NaLiCa2I6 (R3)

This crystal was built from LiCaCl3 (R3c; itself a constructed crystal) by making a 1 + 1 superlattice of Li and Na (0001) planes, then replacing Cl by I.

How was it computed?
VASP relaxed the cell in HSE06, with PBE PAW potentials (Li_sv, Na_pv, Ca_sv, I_GW), a 520 eV cutoff, Gaussian smearing of 0.02 eV, 25% exact exchange screened at 0.2 1/Å, and energies, forces and stresses corrected to twice the k-points along each axis by r2SCAN's change. A copy was also relaxed with r2SCAN (VASP).

Computing times, on virtual CPUs of a shared AMD EPYC server
Method | k-points | One run
HSE06 (VASP) | 3×3×3 | 8.1 min on 16 CPUs
r2SCAN (VASP) | 5×5×5 | 4.6 min on 6 CPUs
mBJ (VASP) | 5×5×5 | 9.2 min on 2 CPUs
HSEsol (VASP) | 3×3×3 | 6 min on 12 CPUs
HSE06+BSE (VASP) | 4×4×4 | 96 min on 16 CPUs
One run is the wall time to compute the 10-atom cell from scratch, at fixed geometry with those k-points, plus any analysis of its bands, orbitals and charges, which differs between methods. Semilocal runs correct the energies, forces and stresses of HSE06 (VASP) for a coarse k-mesh, and a single run's time leaves them out. The time of a method with +BSE in its name includes its semilocal bands and screening, but not the run whose gap it borrows.

Spin-orbit coupling is left out of the properties listed below, though the crystal holds I. The formation energy's elemental references include the I2 molecule.

Where are the atoms?
The crystal is trigonal (R3). Its primitive cell in JSON:
{"lattice_angstrom": [[7.8224, 0.0, 0.0], [-3.9112, 6.7744, 0.0], [-3.9112, -2.2581, 7.1608]], "species": ["Na", "Li", "I", "I", "I", "I", "I", "I", "Ca", "Ca"], "fractional": [[0.0041, 0.002, 0.0061], [0.0149, 0.5074, 0.5223], [0.4969, 0.9044, 0.7899], [0.8854, 0.5925, 0.7899], [0.1973, 0.2929, 0.7899], [0.8843, 0.7734, 0.3011], [0.1901, 0.4168, 0.3011], [0.5277, 0.111, 0.3011], [0.3799, 0.19, 0.5699], [0.3869, 0.6934, 0.0803]]}

What does the calculation predict?
Property | Method and value
Band gap (eV) | HSE06 gives 5.04, r2SCAN gives 4.52
Formation energy (eV/atom) | HSE06 gives −1.670, r2SCAN gives −1.807
Volume per atom (Å³) | HSE06 gives 37.95, r2SCAN gives 37.58

In HSE06 the valence edge is mainly I p. Excitons were added by the Bethe-Salpeter equation (HSE06+BSE, in VASP), on PBEsol bands moved rigidly to the gap of HSE06. In tests, such excitons' binding energies lay up to 35% above those of published calculations. The ions are held still. In a polar crystal their screening weakens the real binding, at times severalfold if it is well under 1 eV. The equation's k-mesh and limited bands can put its refractive index 5% off, or 10% near the absorption edge. HSE06's gap is often 1 to 3 eV too narrow in a wide-gap crystal, and about 1 eV in a thin film, which puts the excitons too low by as much, and an index up to 15% too high. In HSE06+BSE, the lowest direct exciton's binding energy is 0.57 eV and the mean refractive index at 589 nm is 2.14. The binding energy counts from the smallest direct gap, and that exciton is dark or weak.

What is known of its stability?
At 0 K, the machine-learned potential PET-OMat-S finds no imaginary vibration in a supercell of 80 atoms.